Relaxed crystal structures

NaLi2Cu3O6 (C2/m), relaxed in r2SCAN:
{"group": "C2/m", "cell": {"a": 5.924, "b": 2.706, "c": 15.29, "beta": 102.8}, "sites": [["Cu", "2a", 0, 0, 0], ["Cu", "4i", 0.6508, 0, 0.3211], ["Na", "2c", 0, 0, 0.5], ["Li", "4i", 0.3229, 0, 0.1607], ["O", "4i", 0.5861, 0, 0.0809], ["O", "4i", 0.0587, 0, 0.2406], ["O", "4i", 0.2466, 0, 0.4006]]}

NaLi2Cu3O6 (C2/m), relaxed in HSE06:
{"group": "C2/m", "cell": {"a": 6.033, "b": 2.69, "c": 15.424, "beta": 103.84}, "sites": [["Cu", "2a", 0, 0, 0], ["Cu", "4i", 0.6427, 0, 0.3215], ["Na", "2c", 0, 0, 0.5], ["Li", "4i", 0.3213, 0, 0.1607], ["O", "4i", 0.5938, 0, 0.0795], ["O", "4i", 0.0468, 0, 0.2422], ["O", "4i", 0.2405, 0, 0.4002]]}

LiCuO2 (P21/c), relaxed in r2SCAN:
{"group": "P2_1/c", "cell": {"a": 4.715, "b": 3.236, "c": 4.921, "beta": 101.62}, "sites": [["Cu", "2a", 0, 0, 0], ["Li", "2d", 0.5, 0.5, 0], ["O", "4e", 0.2244, 0.3547, 0.2501]]}

Na2CaCu3O6 (C2/m), relaxed in r2SCAN:
{"group": "C2/m", "cell": {"a": 6.411, "b": 8.39, "c": 6.207, "beta": 122.89}, "sites": [["Cu", "2a", 0, 0, 0], ["Cu", "4g", 0, 0.3321, 0], ["Ca", "2d", 0, 0.5, 0.5], ["Na", "4h", 0, 0.1574, 0.5], ["O", "4i", 0.6551, 0, 0.233], ["O", "8j", 0.164, 0.1647, 0.2339]]}

Na2CaCu3O6 (P-1), relaxed in r2SCAN:
{"group": "P-1", "cell": {"a": 5.309, "b": 5.266, "c": 5.405, "alpha": 102.98, "beta": 78.88, "gamma": 105.36}, "sites": [["Cu", "1a", 0, 0, 0], ["Cu", "2i", 0.6659, 0.3363, 0.0005], ["Ca", "1f", 0.5, 0, 0.5], ["Na", "2i", 0.1544, 0.3378, 0.4942], ["O", "2i", 0.8245, 0.2542, 0.2344], ["O", "2i", 0.1835, 0.9124, 0.2348], ["O", "2i", 0.5072, 0.5853, 0.2305]]}

Li2Cu3MgO6 (P-1), relaxed in r2SCAN:
{"group": "P-1", "cell": {"a": 5.016, "b": 4.972, "c": 5.082, "alpha": 104.41, "beta": 78.46, "gamma": 111}, "sites": [["Cu", "1a", 0, 0, 0], ["Cu", "2i", 0.6676, 0.3389, 0.0038], ["Mg", "1f", 0.5, 0, 0.5], ["Li", "2i", 0.1513, 0.3398, 0.4983], ["O", "2i", 0.827, 0.2622, 0.2593], ["O", "2i", 0.1871, 0.9207, 0.2553], ["O", "2i", 0.5057, 0.5956, 0.2514]]}

Li2Cu3AlO6 (C2/m), relaxed in r2SCAN:
{"group": "C2/m", "cell": {"a": 5.419, "b": 8.338, "c": 5.62, "beta": 121.12}, "sites": [["Cu", "2a", 0, 0, 0], ["Cu", "4g", 0, 0.332, 0], ["Al", "2d", 0, 0.5, 0.5], ["Li", "4h", 0, 0.1534, 0.5], ["O", "4i", 0.671, 0, 0.2751], ["O", "8j", 0.2092, 0.1527, 0.2623]]}

Na2Cu3MgO6 (P-1), relaxed in r2SCAN:
{"group": "P-1", "cell": {"a": 5.223, "b": 5.128, "c": 5.205, "alpha": 103.02, "beta": 78.87, "gamma": 107.43}, "sites": [["Cu", "1a", 0, 0, 0], ["Cu", "2i", 0.6484, 0.3229, 0.0082], ["Mg", "1f", 0.5, 0, 0.5], ["Na", "2i", 0.152, 0.3354, 0.5012], ["O", "2i", 0.8028, 0.2316, 0.2508], ["O", "2i", 0.2159, 0.9331, 0.2396], ["O", "2i", 0.517, 0.6039, 0.2381]]}

Cu3Fe2AlO6 (C2/m), relaxed in r2SCAN:
{"group": "C2/m", "cell": {"a": 5.147, "b": 8.918, "c": 5.922, "beta": 106.92}, "sites": [["Al", "2a", 0, 0, 0], ["Fe", "4g", 0, 0.3333, 0], ["Cu", "2d", 0, 0.5, 0.5], ["Cu", "4h", 0, 0.1585, 0.5], ["O", "4i", 0.3746, 0, 0.1769], ["O", "8j", 0.9015, 0.1577, 0.1767]]}
